Relaxed structures from a DFT study of a free-standing 1.09 nm thick (110) film of Ir (Fm-3m); 8 atomic layers, with 9.5 O atoms/nm² adsorbed in an ordered layer on the top face

They can include metastable forms, forms that only their symmetry keeps from distorting, and reference structures, such as a clean host or a free molecule. Many lattices were held, and may come from another functional.

A film (8 Ir and 1 O atoms), relaxed in PBEsol:
9
Lattice="2.724 0 0 0 3.8524 0 0 0 24.5" pbc="T T F"
Ir 1.353 1.933 7.618
Ir 2.717 0.007 8.791
Ir 1.347 1.933 10.2
Ir 2.716 0.006 11.554
Ir 1.351 1.932 12.877
Ir 2.698 0.006 14.201
Ir 1.34 1.933 15.618
Ir 0.078 0.007 16.862
O 0.61 1.934 17.591

A film (8 Ir and 1 O atoms), relaxed in PBEsol:
9
Lattice="2.724 0 0 0 3.8524 0 0 0 24.5" pbc="T T F"
Ir 1.377 2.039 7.611
Ir 0.015 0.113 8.761
Ir 1.377 2.04 10.21
Ir 0.015 0.113 11.523
Ir 1.377 2.04 12.864
Ir 0.015 0.114 14.24
Ir 1.377 2.04 15.658
Ir 0.015 0.114 16.917
O 0.015 0.115 18.658

A film (8 Ir and 1 O atoms), relaxed in PBEsol:
9
Lattice="2.724 0 0 0 3.8524 0 0 0 24.5" pbc="T T F"
Ir 1.377 2.147 7.555
Ir 0.015 0.221 8.715
Ir 1.377 2.147 10.156
Ir 0.015 0.221 11.49
Ir 1.377 2.147 12.799
Ir 0.015 0.221 14.205
Ir 1.377 2.147 15.517
Ir 0.015 0.221 16.856
O 1.377 0.221 18.231

A film (8 Ir and 1 O atoms), relaxed in r2SCAN:
9
Lattice="2.724 0 0 0 3.8524 0 0 0 24.5" pbc="T T F"
Ir 1.377 2.147 7.513
Ir 0.015 0.221 8.68
Ir 1.377 2.147 10.131
Ir 0.015 0.221 11.484
Ir 1.377 2.147 12.794
Ir 0.015 0.221 14.221
Ir 1.377 2.147 15.535
Ir 0.015 0.221 16.891
O 1.377 0.221 18.274
